Relaxed structures: Fm-3m Cu(110) on R-3m CaUO4(10-11)

5 cells of Cu(110) on 2 of CaUO4(10-11), with [1-1-1] along [1-10-1]; the film is strained by +3.2% and −0.7% in the plane and −0.9% along its normal. The learned potential PET-MAD placed the film on the substrate, for up to three pairs of terminations. DFT then relaxed up to 6 Å on each side of the interface, with the rest of the substrate held and the rest of the film rigid, and the same atoms of each slab alone.

The interface (12 Ca, 50 Cu, 48 O and 12 U atoms), relaxed in r2SCAN+rVV10:
122
Lattice="1.9286 5.9828 0 -7.7145 0 0 0 0 46.08" pbc="T T F"
O -1.336 4.706 6.948
Ca -1.936 2.511 7.21
O -4.137 5.333 7.46
O -0.281 1.307 8.093
O -3.701 1.384 8.091
U -5.729 5.43 8.645
U -2.036 5.501 8.61
O -5.746 3.534 9.053
O -2.029 3.548 9.159
O 0.043 5.265 9.479
O -3.873 5.275 9.926
Ca 0.001 2.82 10.182
Ca -3.889 2.828 10.285
O -3.801 0.497 10.679
O -0.059 0.529 10.718
O -5.794 2.1 11.552
O -1.933 2.145 11.585
U -5.793 0.178 11.938
U -1.918 0.226 11.887
O 0.012 4.267 12.131
O -3.866 4.224 12.315
O -5.786 5.873 13.102
O -1.929 5.873 13.102
Ca -5.786 3.496 13.552
Ca -1.929 3.496 13.552
O -5.786 1.119 14.003
O -1.929 1.119 14.003
O -3.857 2.752 14.826
O 0 2.752 14.826
U -3.857 0.816 15.193
U 0 0.816 15.193
O -5.786 4.862 15.56
O -1.929 4.862 15.56
O -5.786 0.512 16.384
O -1.929 0.512 16.384
Ca -3.857 4.118 16.834
Ca 0 4.118 16.834
O -3.857 1.74 17.285
O 0 1.74 17.285
O -5.786 3.374 18.108
O -1.929 3.374 18.108
U -5.786 1.437 18.475
U -1.929 1.437 18.475
O -3.857 5.483 18.842
O 0 5.483 18.842
O -3.857 1.134 19.666
O 0 1.134 19.666
Ca -5.786 4.739 20.116
Ca -1.929 4.739 20.116
O -5.786 2.362 20.567
O -1.929 2.362 20.567
O -3.856 4.005 21.39
O 0.001 4.002 21.413
U 0.005 2.06 21.748
U -3.854 2.067 21.756
O 0.012 0.119 22.125
O -3.855 0.128 22.154
O -5.791 1.795 22.933
O -1.902 1.754 22.952
Ca -3.874 5.396 23.387
Ca 0.03 5.392 23.411
O -3.829 2.999 23.84
O -0.01 3.01 23.899
O -5.755 4.643 24.683
O -1.935 4.648 24.758
U -1.89 2.693 25.031
U -5.78 2.785 25.018
O -1.926 0.815 25.413
O -5.811 0.897 25.376
O -3.772 2.588 26.282
Ca -3.945 0.23 26.356
O 0.168 2.9 26.485
Cu -6.97 1.741 28.037
Cu 0.116 4.178 28.018
Cu -3.368 2.975 28.107
Cu -4.193 5.346 28.278
Cu -2.414 0.611 28.455
Cu -4.742 1.172 29.305
Cu -5.524 3.539 29.316
Cu -2.001 4.8 29.263
Cu -1.223 2.455 29.396
Cu 1.518 5.945 29.411
Cu -3.371 2.993 30.547
Cu -6.832 1.79 30.563
Cu 0.115 4.225 30.558
Cu -2.603 0.625 30.746
Cu -4.109 5.367 30.664
Cu -5.49 3.596 31.837
Cu -2.003 4.788 31.849
Cu -0.454 0.017 31.889
Cu -4.726 1.21 31.858
Cu -1.221 2.42 31.868
Cu -2.588 0.616 33.134
Cu -6.824 1.816 33.082
Cu -3.36 3.004 33.061
Cu 0.118 4.207 33.075
Cu -4.128 5.395 33.106
Cu -0.464 0.016 34.346
Cu -4.707 1.212 34.346
Cu -1.235 2.409 34.346
Cu -5.478 3.606 34.346
Cu -2.006 4.802 34.346
Cu -2.585 0.614 35.572
Cu -6.828 1.81 35.572
Cu -3.357 3.007 35.572
Cu 0.115 4.203 35.572
Cu -4.128 5.4 35.572
Cu -0.464 0.016 36.788
Cu -4.707 1.213 36.788
Cu -1.235 2.409 36.788
Cu -5.478 3.606 36.788
Cu -2.007 4.802 36.788
Cu -2.587 0.61 38.085
Cu -6.83 1.806 38.085
Cu -3.358 3.003 38.085
Cu 0.113 4.199 38.085
Cu -4.13 5.396 38.085
Cu -0.466 0.01 39.188
Cu -4.709 1.207 39.188
Cu -1.237 2.403 39.188
Cu -5.48 3.6 39.188
Cu -2.009 4.796 39.188

The slab of R-3m CaUO4(10-11) alone (12 Ca, 48 O and 12 U atoms), relaxed in r2SCAN+rVV10:
72
Lattice="1.9286 5.9828 0 -7.7145 0 0 0 0 33.6" pbc="T T F"
O -1.336 4.706 7.026
Ca -1.936 2.511 7.288
O -4.137 5.333 7.538
O -0.281 1.307 8.172
O -3.701 1.384 8.169
U -5.729 5.43 8.723
U -2.036 5.501 8.688
O -5.746 3.534 9.131
O -2.029 3.548 9.237
O 0.043 5.265 9.558
O -3.873 5.275 10.005
Ca 0.001 2.82 10.26
Ca -3.889 2.828 10.363
O -3.801 0.497 10.758
O -0.059 0.529 10.797
O -5.794 2.1 11.63
O -1.933 2.145 11.664
U -5.793 0.178 12.017
U -1.918 0.226 11.965
O 0.012 4.267 12.209
O -3.866 4.224 12.393
O -5.786 5.873 13.18
O -1.929 5.873 13.18
Ca -5.786 3.496 13.63
Ca -1.929 3.496 13.63
O -5.786 1.119 14.081
O -1.929 1.119 14.081
O -3.857 2.752 14.905
O 0 2.752 14.905
U -3.857 0.816 15.271
U 0 0.816 15.271
O -5.786 4.862 15.638
O -1.929 4.862 15.638
O -5.786 0.512 16.462
O -1.929 0.512 16.462
Ca -3.857 4.118 16.913
Ca 0 4.118 16.913
O -3.857 1.74 17.363
O 0 1.74 17.363
O -5.786 3.374 18.187
O -1.929 3.374 18.187
U -5.786 1.437 18.554
U -1.929 1.437 18.554
O -3.857 5.483 18.92
O 0 5.483 18.92
O -3.857 1.134 19.744
O 0 1.134 19.744
Ca -5.786 4.739 20.195
Ca -1.929 4.739 20.195
O -5.786 2.362 20.645
O -1.929 2.362 20.645
O -3.858 4.003 21.445
O -0.001 3.97 21.596
U -3.847 2.062 21.809
U -0.013 2.04 21.874
O -0.035 0.109 22.201
O -3.839 0.15 22.175
O -5.818 1.739 23.008
O -1.907 1.783 23.04
Ca -3.902 5.378 23.458
Ca 0.032 5.396 23.602
O -3.871 2.974 23.871
O 0.023 2.893 24.229
O -2.015 4.742 24.595
O -5.737 4.541 24.779
U -5.692 2.66 25.08
U -2.024 2.777 25.17
O -5.796 0.79 25.503
O -1.954 0.833 25.573
O -4.016 2.488 26.331
Ca -1.881 5.967 26.483
O -1.399 3.638 26.81

The strained slab of Fm-3m Cu(110) alone (50 Cu atoms), relaxed in r2SCAN+rVV10:
50
Lattice="1.9286 5.9828 0 -7.7145 0 0 0 0 24" pbc="T T F"
Cu -2.574 0.624 6.496
Cu -6.817 1.82 6.496
Cu -3.345 3.017 6.496
Cu 0.126 4.213 6.496
Cu -4.117 5.41 6.496
Cu -0.452 0.025 7.594
Cu -4.695 1.222 7.594
Cu -1.223 2.419 7.594
Cu -5.466 3.615 7.594
Cu -1.995 4.812 7.594
Cu -2.573 0.624 8.905
Cu -6.816 1.821 8.905
Cu -3.345 3.017 8.905
Cu 0.127 4.214 8.905
Cu -4.116 5.411 8.905
Cu -0.451 0.026 10.127
Cu -4.694 1.223 10.127
Cu -1.223 2.419 10.127
Cu -5.466 3.616 10.127
Cu -1.994 4.812 10.127
Cu -2.573 0.625 11.371
Cu -6.816 1.821 11.371
Cu -3.344 3.018 11.371
Cu 0.127 4.214 11.371
Cu -4.116 5.411 11.371
Cu -0.451 0.026 12.616
Cu -4.694 1.223 12.616
Cu -1.223 2.42 12.616
Cu -5.466 3.616 12.616
Cu -1.994 4.813 12.616
Cu -2.573 0.624 13.842
Cu -6.816 1.821 13.842
Cu -3.344 3.018 13.842
Cu 0.127 4.214 13.842
Cu -4.116 5.411 13.842
Cu -0.452 0.027 15.059
Cu -4.695 1.223 15.059
Cu -1.223 2.42 15.059
Cu -5.466 3.616 15.059
Cu -1.995 4.813 15.059
Cu -2.575 0.62 16.356
Cu -6.818 1.817 16.356
Cu -3.346 3.014 16.356
Cu 0.125 4.21 16.356
Cu -4.118 5.407 16.356
Cu -0.454 0.021 17.459
Cu -4.697 1.217 17.459
Cu -1.225 2.414 17.459
Cu -5.468 3.61 17.459
Cu -1.997 4.807 17.459

The interface (12 Ca, 50 Cu, 48 O and 12 U atoms), relaxed in r2SCAN+rVV10:
122
Lattice="1.9286 5.9828 0 -7.7145 0 0 0 0 46.08" pbc="T T F"
O -2.353 4.571 6.934
Ca -1.925 2.241 7.305
O 0.201 5.76 7.422
O -3.804 1.402 8.179
O 0.047 1.46 8.257
U -1.826 5.449 8.593
U -5.868 5.564 8.665
O -5.847 3.671 8.952
O -1.842 3.491 9.19
O -3.894 5.312 9.43
O 0.019 5.254 9.908
Ca -3.9 2.829 10.145
Ca 0.054 2.852 10.294
O -3.92 0.456 10.691
O 0.063 0.524 10.755
O -1.962 2.079 11.572
O -5.746 2.164 11.565
U -5.78 0.229 11.896
U -1.933 0.177 11.949
O -3.853 4.273 12.124
O -0.001 4.223 12.32
O -5.786 5.873 13.114
O -1.929 5.873 13.114
Ca -5.786 3.496 13.564
Ca -1.929 3.496 13.564
O -5.786 1.119 14.014
O -1.929 1.119 14.014
O -3.857 2.752 14.838
O 0 2.752 14.838
U -3.857 0.816 15.205
U 0 0.816 15.205
O -5.786 4.862 15.572
O -1.929 4.862 15.572
O -5.786 0.512 16.396
O -1.929 0.512 16.396
Ca -3.857 4.118 16.846
Ca 0 4.118 16.846
O -3.857 1.74 17.296
O 0 1.74 17.296
O -5.786 3.374 18.12
O -1.929 3.374 18.12
U -5.786 1.437 18.487
U -1.929 1.437 18.487
O -3.857 5.483 18.854
O 0 5.483 18.854
O -3.857 1.134 19.678
O 0 1.134 19.678
Ca -5.786 4.739 20.128
Ca -1.929 4.739 20.128
O -5.786 2.362 20.579
O -1.929 2.362 20.579
O -3.857 4.005 21.401
O 0 4.002 21.424
U -3.857 2.067 21.769
U 0.002 2.061 21.76
O 0.006 0.119 22.137
O -3.861 0.128 22.165
O -5.798 1.795 22.945
O -1.908 1.754 22.963
Ca -3.881 5.395 23.398
Ca 0.023 5.392 23.423
O -3.837 2.998 23.851
O -0.018 3.011 23.91
O -5.763 4.642 24.696
O -1.945 4.647 24.769
U -1.9 2.693 25.043
U -5.792 2.785 25.03
O -1.938 0.815 25.425
O -5.826 0.897 25.388
O -3.787 2.587 26.293
Ca -3.958 0.23 26.366
O 0.146 2.901 26.494
Cu -7 1.743 28.049
Cu 0.084 4.178 28.029
Cu -3.398 2.976 28.119
Cu -4.224 5.348 28.287
Cu -2.448 0.61 28.473
Cu -4.775 1.174 29.317
Cu -5.556 3.542 29.327
Cu -2.034 4.801 29.276
Cu -1.256 2.457 29.408
Cu 1.488 5.949 29.422
Cu -6.866 1.796 30.575
Cu -3.405 2.997 30.559
Cu 0.082 4.23 30.569
Cu -4.142 5.372 30.675
Cu -2.638 0.631 30.762
Cu -5.525 3.603 31.849
Cu -0.489 0.024 31.901
Cu -4.761 1.216 31.871
Cu -1.255 2.427 31.88
Cu -2.038 4.794 31.862
Cu -2.623 0.623 33.148
Cu -6.859 1.823 33.094
Cu -3.396 3.011 33.073
Cu 0.082 4.215 33.086
Cu -4.163 5.402 33.118
Cu -0.499 0.024 34.358
Cu -4.742 1.22 34.358
Cu -1.271 2.417 34.358
Cu -5.514 3.614 34.358
Cu -2.042 4.81 34.358
Cu -2.621 0.622 35.584
Cu -6.864 1.818 35.584
Cu -3.392 3.015 35.584
Cu 0.079 4.211 35.584
Cu -4.164 5.408 35.584
Cu -0.5 0.024 36.801
Cu -4.742 1.22 36.801
Cu -1.271 2.417 36.801
Cu -5.514 3.614 36.801
Cu -2.042 4.81 36.801
Cu -2.623 0.618 38.098
Cu -6.866 1.814 38.098
Cu -3.394 3.011 38.098
Cu 0.078 4.207 38.098
Cu -4.165 5.404 38.098
Cu -0.502 0.018 39.2
Cu -4.745 1.214 39.2
Cu -1.273 2.411 39.2
Cu -5.516 3.608 39.2
Cu -2.044 4.804 39.2

The slab of R-3m CaUO4(10-11) alone (12 Ca, 48 O and 12 U atoms), relaxed in r2SCAN+rVV10:
72
Lattice="1.9286 5.9828 0 -7.7145 0 0 0 0 33.6" pbc="T T F"
O -2.353 4.571 6.89
Ca -1.925 2.241 7.262
O 0.201 5.76 7.379
O -3.804 1.402 8.135
O 0.047 1.46 8.213
U -1.826 5.449 8.55
U -5.868 5.564 8.621
O -5.847 3.671 8.909
O -1.842 3.491 9.146
O -3.894 5.312 9.386
O 0.019 5.254 9.864
Ca -3.9 2.829 10.101
Ca 0.054 2.852 10.25
O -3.92 0.456 10.647
O 0.063 0.524 10.712
O -1.962 2.079 11.528
O -5.746 2.164 11.521
U -5.78 0.229 11.852
U -1.933 0.177 11.905
O -3.853 4.273 12.081
O -0.001 4.223 12.277
O -5.786 5.873 13.07
O -1.929 5.873 13.07
Ca -5.786 3.496 13.52
Ca -1.929 3.496 13.52
O -5.786 1.119 13.971
O -1.929 1.119 13.971
O -3.857 2.752 14.795
O 0 2.752 14.795
U -3.857 0.816 15.161
U 0 0.816 15.161
O -5.786 4.862 15.528
O -1.929 4.862 15.528
O -5.786 0.512 16.352
O -1.929 0.512 16.352
Ca -3.857 4.118 16.802
Ca 0 4.118 16.802
O -3.857 1.74 17.253
O 0 1.74 17.253
O -5.786 3.374 18.077
O -1.929 3.374 18.077
U -5.786 1.437 18.444
U -1.929 1.437 18.444
O -3.857 5.483 18.81
O 0 5.483 18.81
O -3.857 1.134 19.634
O 0 1.134 19.634
Ca -5.786 4.739 20.085
Ca -1.929 4.739 20.085
O -5.786 2.362 20.535
O -1.929 2.362 20.535
O -3.858 4.003 21.336
O -0.001 3.969 21.49
U -3.847 2.063 21.701
U -0.014 2.039 21.764
O -0.034 0.11 22.089
O -3.836 0.152 22.067
O -5.818 1.74 22.897
O -1.902 1.784 22.932
Ca -3.9 5.378 23.353
Ca 0.029 5.401 23.497
O -3.87 2.973 23.761
O 0.023 2.893 24.132
O -2.016 4.742 24.491
O -5.736 4.544 24.666
U -5.694 2.662 24.97
U -2.027 2.778 25.068
O -5.798 0.79 25.394
O -1.96 0.833 25.468
O -4.019 2.492 26.221
Ca -1.893 5.97 26.376
O -1.418 3.644 26.709
